Relaxed structures from a DFT study of vanadium (V, which isn't a vacancy) on In's site in In2O3 (Ia-3)

They can include metastable forms and reference structures, such as a clean host or a free molecule. Learned potentials proposed many of the starting structures, and made any amorphous part.

A periodic cell (In63O96V, charge +2), relaxed in HSE06:
160
Lattice="-10.1395 0 10.1395 -10.1395 0 -10.1395 0 -10.1395 -10.1395" pbc="T T T"
In -10.461 -10.093 -17.721
O -8.933 -9.012 -16.761
O -11.714 -8.929 -16.322
In -10.127 -7.587 -15.535
In -7.605 -9.8 -15.209
O -13.652 -8.939 -14.085
O -9.031 -8.579 -14.007
O -11.261 -6.629 -14.01
O -6.277 -9.012 -13.656
In -14.871 -10.138 -12.671
In -4.749 -10.093 -12.696
In -12.675 -7.602 -12.665
In -7.62 -7.594 -12.685
In -10.477 -5.073 -12.678
O -11.325 -9.024 -11.706
O -8.95 -6.186 -11.697
O -3.951 -8.605 -11.351
O -6.187 -6.631 -11.358
O -14.09 -8.576 -11.331
O -11.707 -6.244 -11.252
O -11.267 -3.479 -11.336
O -8.55 -8.946 -11.24
In -10.138 -7.608 -10.478
V -2.535 -9.959 -10.139
In -12.675 -9.804 -10.139
In -7.598 -5.421 -10.142
In -12.675 -4.71 -10.139
In -5.058 -7.599 -9.869
In -15.212 -7.608 -9.8
In -10.093 -2.571 -9.823
O -11.817 -1.038 -9.203
O -6.513 -8.958 -9.028
O -16.8 -8.946 -9.038
O -3.505 -6.338 -9.034
O -13.643 -6.244 -9.026
O -8.565 -3.891 -9.018
O -3.638 -9.296 -8.893
O -11.26 -8.576 -8.947
O -1.12 -8.605 -8.927
O -9.01 -6.647 -8.937
O -14.082 -3.479 -8.942
O -14.024 -9.025 -8.573
O -16.4 -6.186 -8.581
O -6.247 -6.206 -8.592
O -11.325 -3.868 -8.578
O -9.02 -1.134 -8.587
In -10.479 -10.138 -7.607
In -17.73 -7.594 -7.593
In -12.675 -7.602 -7.613
In -7.579 -7.606 -7.6
In -2.468 -7.581 -7.623
In -14.872 -5.073 -7.6
In -9.792 -5.072 -7.601
In -4.734 -5.088 -7.596
In -12.695 -2.543 -7.578
In -7.607 -2.541 -7.595
O -14.006 -1.08 -6.664
O -8.922 -9.025 -6.633
O -11.334 -6.169 -6.636
O -1.18 -6.172 -6.629
O -16.404 -3.953 -6.639
O -6.268 -3.965 -6.63
O -16.319 -8.579 -6.272
O -6.14 -8.597 -6.291
O -3.933 -6.678 -6.293
O -14.089 -6.629 -6.268
O -9.033 -3.502 -6.267
O -11.263 -1.543 -6.332
O -11.697 -8.939 -6.193
O -18.709 -6.26 -6.178
O -8.571 -6.274 -6.181
O -13.652 -3.865 -6.179
O -3.512 -3.887 -6.173
O -6.639 -1.199 -6.184
In -10.142 -7.609 -5.412
In -15.218 -2.533 -5.409
In -5.069 -2.536 -5.399
In -7.605 -9.805 -5.069
In -12.677 -5.417 -5.07
In -2.534 -5.417 -5.069
In -17.745 -4.723 -5.069
In -7.605 -4.732 -5.069
In -12.677 -0.326 -5.063
In -15.223 -7.587 -4.743
In -5.068 -7.609 -4.727
In -10.142 -2.536 -4.739
O -13.636 -8.929 -3.956
O -16.781 -6.26 -3.96
O -6.639 -6.274 -3.958
O -11.698 -3.887 -3.965
O -1.559 -3.865 -3.96
O -8.571 -1.199 -3.954
O -16.324 -3.5 -3.876
O -6.177 -3.502 -3.871
O -14.089 -1.561 -3.89
O -9.07 -8.597 -3.847
O -11.278 -6.678 -3.846
O -3.948 -1.543 -3.806
O -6.288 -9.025 -3.506
O -14.03 -6.172 -3.51
O -3.877 -6.169 -3.502
O -19.085 -3.953 -3.5
O -8.942 -3.965 -3.508
O -11.329 -1.125 -3.53
In -2.516 -2.543 -2.56
In -12.743 -7.581 -2.516
In -7.631 -7.606 -2.539
In -15.561 -5.057 -2.542
In -10.477 -5.088 -2.543
In -5.418 -5.072 -2.538
In -17.728 -2.538 -2.54
In -12.675 -2.547 -2.541
In -7.603 -2.541 -2.544
In -9.794 -0.005 -2.533
O -14.006 -3.97 -1.56
O -3.885 -3.868 -1.56
O -16.409 -1.103 -1.558
O -6.19 -1.134 -1.551
O -8.964 -6.206 -1.547
O -11.572 -9.296 -1.246
O -6.2 -6.647 -1.201
O -11.251 -3.539 -1.2
O -19.146 -1.582 -1.196
O -9.001 -1.569 -1.198
O -8.697 -8.959 -1.111
O -11.705 -6.338 -1.105
O -16.772 -3.873 -1.11
O -6.645 -3.891 -1.12
O -13.643 -1.206 -1.12
O -3.393 -1.038 -0.934
In -10.153 -7.599 -0.269
In -5.118 -2.571 -0.316
In -15.209 -2.54 -0.334
In -7.613 -5.421 0.003
In -12.675 -4.744 0
In -17.757 -0.342 0.002
In -7.593 -0.342 -0.001
In -10.141 -2.54 0.335
O -8.578 -3.873 1.111
O -11.707 -1.206 1.121
O -9.023 -6.631 1.22
O -14.099 -3.539 1.201
O -16.349 -1.569 1.199
O -6.204 -1.582 1.197
O -11.343 -3.97 1.56
O -8.94 -1.103 1.559
In -9.789 -5.057 2.542
In -12.675 -2.547 2.542
In -7.622 -2.538 2.541
In -15.556 -0.005 2.534
In -5.412 -0.042 2.518
O -14.021 -1.125 3.532
O -9.026 -3.5 3.877
O -11.261 -1.561 3.891
O -6.633 -1.202 3.953
In -12.673 -0.326 5.065
In -10.131 -2.533 5.41
O -8.577 -1.202 6.188
O -11.344 -1.08 6.665
In -9.798 -0.042 7.622

A periodic cell (In63O96V, charge +1, net moment 1 μB), relaxed in HSE06:
160
Lattice="-10.1395 0 10.1395 -10.1395 0 -10.1395 0 -10.1395 -10.1395" pbc="T T T"
O -8.936 -9.011 -16.79
O -11.692 -8.908 -16.331
In -10.114 -7.589 -15.568
In -7.601 -9.798 -15.206
O -13.644 -8.943 -14.098
O -11.262 -6.628 -14.055
O -9.022 -8.568 -14.023
O -6.264 -9.028 -13.642
In -12.679 -7.606 -12.679
In -7.602 -7.612 -12.669
In -10.484 -5.071 -12.683
O -11.338 -9.023 -11.708
O -8.947 -6.175 -11.719
O -8.579 -8.945 -11.254
O -14.099 -8.576 -11.335
O -3.956 -8.571 -11.334
O -6.188 -6.633 -11.331
O -11.709 -6.265 -11.267
O -11.247 -3.508 -11.338
In -10.144 -7.603 -10.486
In -12.674 -9.807 -10.137
In -2.536 -9.796 -10.141
In -7.605 -5.411 -10.14
In -12.678 -4.731 -10.139
In -15.22 -7.61 -9.802
In -5.067 -7.605 -9.795
In -10.14 -2.536 -9.798
O -16.807 -8.922 -9.013
O -6.634 -8.946 -9.021
O -9.023 -6.637 -8.951
O -13.668 -6.266 -9.026
O -3.486 -6.261 -9.019
O -8.575 -3.876 -9.021
O -11.705 -1.189 -9.02
O -11.262 -8.586 -8.949
O -1.092 -8.568 -8.944
O -14.106 -3.508 -8.937
O -14.025 -9.029 -8.578
O -3.864 -9.017 -8.572
O -16.451 -6.179 -8.58
O -6.25 -6.184 -8.571
O -11.341 -3.953 -8.573
O -8.943 -1.12 -8.577
In -10.476 -10.135 -7.604
In -5.413 -10.138 -7.608
In -17.74 -7.583 -7.577
In -12.683 -7.607 -7.605
In -7.602 -7.601 -7.604
In -2.507 -7.592 -7.62
In -14.88 -5.069 -7.604
In -9.8 -5.069 -7.604
In -4.711 -5.069 -7.604
In -12.683 -2.532 -7.603
In -7.602 -2.538 -7.604
In -10.476 -0.004 -7.603
O -1.061 -6.09 -6.717
O -8.943 -9.018 -6.631
O -11.341 -6.186 -6.636
O -16.451 -3.96 -6.628
O -6.25 -3.955 -6.637
O -14.025 -1.11 -6.629
O -16.323 -8.57 -6.261
O -6.175 -8.575 -6.262
O -14.105 -6.631 -6.27
O -3.894 -6.634 -6.261
O -9.023 -3.502 -6.257
O -11.262 -1.553 -6.259
O -11.705 -8.949 -6.188
O -8.574 -6.262 -6.187
O -18.73 -6.229 -6.243
O -13.668 -3.873 -6.182
O -3.485 -3.878 -6.188
O -6.634 -1.193 -6.187
In -10.14 -7.603 -5.41
In -15.22 -2.529 -5.406
In -5.067 -2.533 -5.412
In -7.609 -9.797 -5.069
In -12.678 -5.408 -5.069
In -2.524 -5.406 -5.069
In -17.744 -4.772 -5.082
In -7.605 -4.727 -5.068
In -12.674 -0.331 -5.071
In -15.204 -7.61 -4.723
In -5.066 -7.602 -4.726
In -10.144 -2.536 -4.722
O -13.643 -8.945 -3.956
O -16.778 -6.28 -3.958
O -8.579 -1.194 -3.953
O -9.026 -8.576 -3.858
O -11.247 -6.63 -3.871
O -6.644 -6.268 -3.945
O -11.709 -3.874 -3.941
O -1.576 -3.876 -3.945
O -16.338 -3.517 -3.886
O -6.188 -3.506 -3.877
O -14.099 -1.563 -3.872
O -3.956 -1.568 -3.873
O -19.09 -3.959 -3.587
O -6.271 -9.025 -3.501
O -14.016 -6.183 -3.507
O -3.88 -6.183 -3.507
O -8.947 -3.964 -3.488
O -11.338 -1.116 -3.5
In -17.746 -2.532 -2.553
In -12.677 -7.607 -2.542
In -7.607 -7.607 -2.515
In -15.555 -5.071 -2.535
In -10.484 -5.068 -2.524
In -5.415 -5.068 -2.534
In -12.679 -2.533 -2.529
In -7.602 -2.527 -2.538
In -2.538 -2.531 -2.527
In -14.869 0 -2.534
In -9.799 0 -2.534
In -4.726 0 -2.534
O -11.34 -9.019 -1.562
O -14.019 -3.956 -1.561
O -3.876 -3.955 -1.561
O -16.411 -1.114 -1.568
O -6.264 -1.111 -1.566
O -8.95 -6.18 -1.481
O -6.198 -6.622 -1.183
O -11.262 -3.511 -1.153
O -19.165 -1.562 -1.21
O -9.022 -1.571 -1.185
O -8.594 -8.92 -1.078
O -11.715 -6.262 -1.124
O -16.783 -3.87 -1.124
O -6.638 -3.859 -1.111
O -13.644 -1.196 -1.11
O -3.503 -1.194 -1.112
In -10.168 -7.578 -0.325
In -15.205 -2.536 -0.343
In -5.064 -2.529 -0.345
In -7.604 -5.366 0.014
In -12.664 -4.733 0.001
In -17.748 -0.342 0
In -7.601 -0.341 -0.002
In -10.114 -2.55 0.361
O -11.693 -1.231 1.123
O -8.59 -3.909 1.174
O -14.034 -3.504 1.193
O -16.315 -1.564 1.193
O -6.184 -1.569 1.192
O -9.249 -6.411 1.368
O -11.2 -4.049 1.649
O -8.936 -1.128 1.583
V -9.842 -5.07 2.536
In -7.601 -2.556 2.509
In -15.552 -0.001 2.539
In -12.646 -2.547 2.552
O -14.003 -1.122 3.504
O -9.249 -3.728 3.703
O -11.232 -1.571 3.875
O -6.667 -1.217 3.945
In -12.676 -0.342 5.072
In -10.168 -2.561 5.396
O -8.595 -1.218 6.149
O -11.34 -1.12 6.633
In -9.809 0 7.605

A periodic cell (In63O96V, net moment 2 μB), relaxed in HSE06:
160
Lattice="-10.1395 0 10.1395 -10.1395 0 -10.1395 0 -10.1395 -10.1395" pbc="T T T"
In -10.508 -10.125 -17.77
O -8.955 -9.026 -16.784
O -11.714 -8.943 -16.328
In -10.143 -7.607 -15.558
In -7.605 -9.796 -15.209
O -13.645 -8.944 -14.09
O -9.022 -8.575 -14.017
O -11.255 -6.635 -14.017
O -6.255 -9.026 -13.634
In -12.675 -7.602 -12.674
In -7.602 -7.606 -12.675
In -10.485 -5.066 -12.675
In -4.702 -10.125 -12.648
O -11.332 -9.023 -11.708
O -8.944 -6.186 -11.706
O -8.57 -8.947 -11.252
O -14.093 -8.572 -11.332
O -3.892 -8.608 -11.294
O -6.174 -6.646 -11.338
O -11.707 -6.258 -11.254
O -11.255 -3.498 -11.332
In -10.138 -7.604 -10.484
In -12.675 -9.794 -10.139
V -2.536 -9.81 -10.139
In -7.6 -5.417 -10.138
In -12.675 -4.718 -10.139
In -15.212 -7.604 -9.794
In -5.047 -7.623 -9.814
In -10.156 -2.512 -9.796
O -11.753 -1.125 -9.081
O -16.78 -8.947 -9.026
O -6.613 -8.947 -9.027
O -1.179 -8.607 -8.984
O -13.643 -6.258 -9.024
O -3.51 -6.271 -9.025
O -8.579 -3.875 -9.027
O -11.256 -8.572 -8.947
O -9.023 -6.639 -8.944
O -14.094 -3.498 -8.946
O -3.803 -9.104 -8.675
O -14.018 -9.023 -8.571
O -16.406 -6.186 -8.573
O -6.258 -6.195 -8.58
O -11.336 -3.926 -8.574
O -8.963 -1.116 -8.576
In -17.748 -7.606 -7.603
In -12.675 -7.602 -7.604
In -7.596 -7.606 -7.605
In -2.539 -7.623 -7.628
In -14.865 -5.066 -7.603
In -9.798 -5.065 -7.609
In -4.729 -5.075 -7.604
In -12.683 -2.507 -7.624
In -7.61 -2.536 -7.606
O -8.94 -9.024 -6.633
O -11.333 -6.18 -6.635
O -1.198 -6.192 -6.645
O -16.405 -3.956 -6.636
O -6.265 -3.955 -6.635
O -14.016 -1.106 -6.633
O -16.327 -8.575 -6.261
O -6.168 -8.583 -6.275
O -3.952 -6.65 -6.273
O -14.094 -6.635 -6.261
O -9.026 -3.505 -6.264
O -11.258 -1.561 -6.283
O -11.705 -8.944 -6.188
O -18.715 -6.264 -6.183
O -8.572 -6.266 -6.186
O -13.641 -3.869 -6.19
O -3.506 -3.879 -6.184
O -6.639 -1.196 -6.186
In -10.139 -7.605 -5.412
In -15.209 -2.534 -5.415
In -5.068 -2.534 -5.406
In -7.605 -9.804 -5.069
In -12.678 -5.415 -5.065
In -2.532 -5.415 -5.074
In -17.745 -4.726 -5.069
In -7.605 -4.727 -5.069
In -12.673 -0.341 -5.07
In -15.206 -7.607 -4.721
In -5.071 -7.605 -4.727
In -10.142 -2.534 -4.733
O -13.636 -8.943 -3.95
O -16.775 -6.264 -3.956
O -6.638 -6.266 -3.953
O -11.704 -3.879 -3.955
O -8.572 -1.196 -3.953
O -9.042 -8.583 -3.864
O -11.259 -6.65 -3.866
O -1.57 -3.869 -3.949
O -16.323 -3.503 -3.875
O -6.184 -3.504 -3.875
O -14.092 -1.566 -3.876
O -3.952 -1.561 -3.856
O -6.27 -9.024 -3.506
O -14.012 -6.192 -3.494
O -3.877 -6.18 -3.504
O -19.084 -3.956 -3.503
O -8.945 -3.955 -3.503
O -11.331 -1.117 -3.509
In -12.671 -7.623 -2.511
In -7.615 -7.606 -2.534
In -15.551 -5.072 -2.536
In -10.481 -5.075 -2.534
In -5.413 -5.065 -2.53
In -17.744 -2.535 -2.536
In -12.673 -2.537 -2.536
In -7.6 -2.536 -2.532
In -2.527 -2.507 -2.515
In -14.867 0.001 -2.535
In -9.793 -0.001 -2.535
O -8.952 -6.195 -1.559
O -14.013 -3.955 -1.565
O -3.875 -3.926 -1.565
O -16.404 -1.113 -1.565
O -6.248 -1.116 -1.563
O -11.407 -9.104 -1.465
O -6.188 -6.639 -1.195
O -11.254 -3.507 -1.194
O -19.163 -1.569 -1.194
O -9.019 -1.567 -1.193
O -8.597 -8.947 -1.112
O -11.701 -6.271 -1.114
O -16.773 -3.879 -1.116
O -6.631 -3.875 -1.112
O -13.643 -1.194 -1.116
O -3.457 -1.124 -1.058
In -10.164 -7.623 -0.324
In -15.21 -2.536 -0.343
In -5.054 -2.512 -0.343
In -7.61 -5.416 -0.001
In -12.675 -4.73 0
In -17.75 -0.345 0
In -7.6 -0.345 0
In -10.14 -2.536 0.344
O -8.576 -3.879 1.117
O -11.707 -1.194 1.116
O -9.036 -6.646 1.199
O -14.096 -3.507 1.195
O -16.331 -1.567 1.194
O -6.187 -1.569 1.195
O -11.337 -3.955 1.566
O -8.945 -1.113 1.565
In -9.799 -5.072 2.537
In -12.676 -2.537 2.536
In -7.605 -2.535 2.537
In -15.557 -0.001 2.536
In -10.483 0.001 2.536
In -5.39 -0.001 2.511
O -14.018 -1.117 3.51
O -9.026 -3.503 3.876
O -11.258 -1.566 3.877
O -6.632 -1.194 3.95
In -12.677 -0.341 5.07
In -10.141 -2.534 5.416
O -8.579 -1.194 6.191
O -11.334 -1.106 6.634
In -9.82 -0.001 7.629

A periodic cell (In63O96V, charge +2), relaxed in DD-r2SCAN (23.2% exact exchange):
160
Lattice="-10.079 0 10.079 -10.079 0 -10.079 0 -10.079 -10.079" pbc="T T T"
In -10.401 -10.034 -17.618
O -8.88 -8.959 -16.665
O -11.645 -8.873 -16.228
In -10.067 -7.54 -15.444
In -7.56 -9.739 -15.118
O -13.569 -8.88 -14.005
O -8.979 -8.525 -13.923
O -11.19 -6.588 -13.925
O -6.239 -8.959 -13.571
In -14.782 -10.075 -12.596
In -4.719 -10.034 -12.618
In -12.599 -7.554 -12.59
In -7.574 -7.546 -12.61
In -10.414 -5.039 -12.603
O -11.26 -8.97 -11.636
O -8.893 -6.143 -11.629
O -3.914 -8.559 -11.27
O -14.009 -8.521 -11.266
O -6.143 -6.593 -11.293
O -11.198 -3.455 -11.27
O -8.499 -8.887 -11.171
O -11.637 -6.206 -11.182
In -10.078 -7.559 -10.415
V -2.52 -9.885 -10.078
In -12.599 -9.743 -10.078
In -7.551 -5.385 -10.082
In -12.599 -4.681 -10.078
In -5.028 -7.551 -9.806
In -10.035 -2.551 -9.765
In -15.121 -7.559 -9.742
O -11.749 -1.034 -9.146
O -16.699 -8.887 -8.986
O -6.479 -8.9 -8.977
O -3.483 -6.298 -8.982
O -13.561 -6.206 -8.975
O -8.514 -3.862 -8.969
O -1.126 -8.559 -8.887
O -11.189 -8.521 -8.891
O -8.96 -6.605 -8.883
O -14 -3.455 -8.887
O -3.624 -9.235 -8.825
O -13.938 -8.97 -8.521
O -6.211 -6.163 -8.54
O -16.305 -6.143 -8.528
O -11.259 -3.846 -8.527
O -8.963 -1.121 -8.538
In -10.416 -10.075 -7.561
In -12.6 -7.554 -7.567
In -7.535 -7.559 -7.556
In -2.462 -7.538 -7.577
In -4.706 -5.054 -7.551
In -14.784 -5.039 -7.554
In -9.734 -5.038 -7.557
In -7.562 -2.523 -7.551
In -17.624 -7.546 -7.547
In -12.618 -2.523 -7.534
O -8.868 -8.971 -6.594
O -11.268 -6.126 -6.597
O -1.177 -6.134 -6.593
O -16.308 -3.928 -6.6
O -6.232 -3.941 -6.592
O -13.919 -1.069 -6.622
O -6.101 -8.542 -6.255
O -3.914 -6.635 -6.256
O -11.191 -1.533 -6.294
O -11.629 -8.88 -6.152
O -16.219 -8.525 -6.234
O -14.008 -6.588 -6.232
O -8.981 -3.479 -6.232
O -18.597 -6.221 -6.139
O -8.519 -6.235 -6.142
O -3.491 -3.859 -6.135
O -13.569 -3.838 -6.139
O -6.6 -1.192 -6.145
In -10.08 -7.56 -5.38
In -15.126 -2.515 -5.376
In -5.039 -2.518 -5.367
In -7.56 -9.743 -5.039
In -12.601 -5.382 -5.039
In -2.518 -5.382 -5.039
In -17.639 -4.692 -5.039
In -7.56 -4.701 -5.039
In -12.6 -0.322 -5.033
In -5.039 -7.56 -4.698
In -15.131 -7.54 -4.713
In -10.081 -2.518 -4.711
O -13.554 -8.873 -3.929
O -16.68 -6.221 -3.939
O -6.6 -6.235 -3.936
O -11.629 -3.859 -3.944
O -1.55 -3.838 -3.938
O -16.223 -3.476 -3.851
O -14.007 -1.55 -3.863
O -8.519 -1.192 -3.933
O -9.018 -8.542 -3.823
O -11.206 -6.635 -3.822
O -6.138 -3.479 -3.845
O -3.929 -1.533 -3.784
O -6.251 -8.971 -3.484
O -13.942 -6.134 -3.485
O -3.851 -6.126 -3.481
O -18.969 -3.928 -3.478
O -8.887 -3.941 -3.486
O -11.263 -1.113 -3.508
In -7.584 -7.559 -2.522
In -12.658 -7.538 -2.501
In -10.413 -5.054 -2.527
In -15.466 -5.024 -2.527
In -5.385 -5.038 -2.521
In -17.623 -2.52 -2.525
In -12.598 -2.528 -2.525
In -7.557 -2.523 -2.527
In -2.502 -2.523 -2.543
In -9.736 -0.002 -2.518
O -13.92 -3.946 -1.551
O -3.861 -3.846 -1.551
O -8.908 -6.163 -1.538
O -16.314 -1.091 -1.549
O -6.156 -1.121 -1.54
O -11.495 -9.235 -1.253
O -6.16 -6.605 -1.195
O -11.181 -3.514 -1.194
O -19.037 -1.568 -1.192
O -8.949 -1.557 -1.191
O -8.64 -8.9 -1.101
O -11.636 -6.298 -1.096
O -6.606 -3.862 -1.109
O -16.672 -3.846 -1.102
O -13.561 -1.198 -1.11
O -3.37 -1.034 -0.931
In -10.091 -7.551 -0.272
In -5.084 -2.551 -0.313
In -15.118 -2.521 -0.332
In -7.568 -5.386 0.004
In -12.599 -4.714 0
In -17.651 -0.336 0.001
In -7.548 -0.336 0
In -10.08 -2.521 0.333
O -8.527 -3.846 1.103
O -11.637 -1.198 1.111
O -8.976 -6.593 1.216
O -14.018 -3.514 1.195
O -16.249 -1.557 1.192
O -6.162 -1.568 1.193
O -11.278 -3.946 1.552
O -8.885 -1.091 1.55
In -9.733 -5.024 2.528
In -12.6 -2.528 2.526
In -7.576 -2.52 2.526
In -15.463 -0.002 2.519
In -5.377 -0.036 2.504
O -13.935 -1.113 3.509
O -8.975 -3.476 3.852
O -11.191 -1.55 3.864
O -6.592 -1.192 3.932
In -12.598 -0.322 5.034
In -10.072 -2.515 5.377
O -8.527 -1.192 6.148
O -11.28 -1.069 6.623
In -9.742 -0.036 7.576

A periodic cell (In63O96V, charge +1, net moment 1 μB), relaxed in DD-r2SCAN (23.2% exact exchange):
160
Lattice="-10.079 0 10.079 -10.079 0 -10.079 0 -10.079 -10.079" pbc="T T T"
O -8.881 -8.959 -16.69
O -11.622 -8.854 -16.229
In -10.053 -7.544 -15.473
In -7.554 -9.74 -15.116
O -13.561 -8.887 -14.016
O -11.19 -6.588 -13.968
O -8.969 -8.517 -13.937
O -6.227 -8.978 -13.561
In -12.601 -7.56 -12.603
In -7.555 -7.567 -12.593
In -10.419 -5.04 -12.607
O -11.271 -8.972 -11.639
O -8.889 -6.136 -11.649
O -14.016 -8.524 -11.27
O -3.933 -8.52 -11.268
O -6.146 -6.595 -11.266
O -11.176 -3.487 -11.272
O -8.526 -8.89 -11.184
O -11.637 -6.229 -11.197
In -10.082 -7.558 -10.423
In -12.597 -9.749 -10.077
In -2.519 -9.739 -10.08
In -7.558 -5.379 -10.079
In -12.601 -4.703 -10.078
In -15.127 -7.565 -9.744
In -5.035 -7.56 -9.738
In -10.078 -2.521 -9.74
O -16.705 -8.868 -8.963
O -6.593 -8.89 -8.97
O -13.584 -6.23 -8.975
O -3.464 -6.226 -8.968
O -8.521 -3.851 -8.97
O -11.635 -1.185 -8.969
O -11.19 -8.534 -8.894
O -1.082 -8.518 -8.887
O -8.971 -6.598 -8.895
O -14.023 -3.487 -8.882
O -13.937 -8.977 -8.527
O -3.837 -8.967 -8.52
O -16.353 -6.14 -8.528
O -6.214 -6.144 -8.519
O -11.274 -3.932 -8.521
O -8.886 -1.111 -8.525
In -10.412 -10.074 -7.56
In -5.379 -10.078 -7.562
In -12.606 -7.561 -7.56
In -7.555 -7.556 -7.559
In -2.491 -7.548 -7.574
In -14.792 -5.039 -7.559
In -9.74 -5.039 -7.559
In -4.683 -5.039 -7.559
In -12.606 -2.518 -7.557
In -7.555 -2.523 -7.559
In -10.412 -0.005 -7.557
In -17.636 -7.539 -7.537
O -1.059 -6.054 -6.676
O -8.886 -8.968 -6.592
O -11.274 -6.146 -6.596
O -16.353 -3.939 -6.589
O -6.214 -3.935 -6.598
O -13.937 -1.101 -6.59
O -16.223 -8.518 -6.227
O -6.134 -8.523 -6.227
O -14.023 -6.592 -6.235
O -3.873 -6.595 -6.226
O -18.619 -6.191 -6.206
O -8.97 -3.481 -6.222
O -11.19 -1.545 -6.224
O -11.634 -8.893 -6.149
O -8.521 -6.227 -6.147
O -3.463 -3.853 -6.149
O -13.584 -3.848 -6.142
O -6.593 -1.188 -6.147
In -10.078 -7.558 -5.377
In -15.127 -2.514 -5.373
In -5.034 -2.519 -5.38
In -17.637 -4.742 -5.051
In -7.561 -9.738 -5.038
In -12.601 -5.376 -5.039
In -2.507 -5.373 -5.04
In -7.558 -4.699 -5.038
In -12.597 -0.329 -5.041
In -15.112 -7.565 -4.697
In -5.034 -7.556 -4.699
In -10.082 -2.521 -4.694
O -13.559 -8.89 -3.935
O -16.678 -6.245 -3.939
O -6.603 -6.233 -3.925
O -1.564 -3.851 -3.925
O -11.638 -3.849 -3.921
O -16.236 -3.496 -3.86
O -6.146 -3.484 -3.851
O -8.526 -1.188 -3.933
O -8.973 -8.525 -3.834
O -11.176 -6.592 -3.846
O -14.016 -1.555 -3.847
O -3.933 -1.559 -3.849
O -18.973 -3.938 -3.562
O -6.234 -8.973 -3.479
O -13.929 -6.145 -3.486
O -3.852 -6.143 -3.486
O -8.889 -3.943 -3.467
O -11.271 -1.107 -3.479
In -12.6 -7.562 -2.526
In -7.56 -7.561 -2.501
In -15.46 -5.041 -2.52
In -10.419 -5.039 -2.51
In -5.38 -5.037 -2.518
In -17.639 -2.518 -2.537
In -12.601 -2.518 -2.514
In -7.555 -2.512 -2.524
In -2.521 -2.517 -2.512
In -14.78 0 -2.519
In -9.74 0 -2.519
In -4.697 0 -2.519
O -11.272 -8.968 -1.552
O -13.931 -3.936 -1.552
O -3.85 -3.934 -1.552
O -16.313 -1.105 -1.559
O -6.227 -1.101 -1.556
O -8.893 -6.141 -1.476
O -6.156 -6.583 -1.179
O -19.052 -1.554 -1.204
O -8.969 -1.562 -1.18
O -8.54 -8.866 -1.069
O -11.643 -6.228 -1.113
O -16.681 -3.846 -1.114
O -6.599 -3.834 -1.1
O -11.19 -3.491 -1.149
O -13.561 -1.191 -1.101
O -3.48 -1.189 -1.103
In -10.104 -7.534 -0.322
In -15.113 -2.522 -0.34
In -5.033 -2.514 -0.341
In -7.558 -5.337 0.013
In -12.586 -4.706 0.001
In -17.64 -0.341 0
In -7.554 -0.339 -0.001
In -10.053 -2.535 0.356
O -11.622 -1.225 1.112
O -8.54 -3.887 1.168
O -13.952 -3.483 1.188
O -16.213 -1.556 1.188
O -6.145 -1.561 1.188
O -9.189 -6.383 1.355
O -11.138 -4.025 1.638
O -8.881 -1.12 1.573
V -9.78 -5.039 2.521
In -12.57 -2.531 2.536
In -7.557 -2.539 2.499
In -15.458 -0.001 2.524
O -13.916 -1.112 3.482
O -9.189 -3.696 3.686
O -11.161 -1.56 3.849
O -6.626 -1.21 3.925
In -12.598 -0.34 5.042
In -10.104 -2.544 5.363
O -8.54 -1.213 6.11
O -11.272 -1.11 6.593
In -9.748 0 7.56
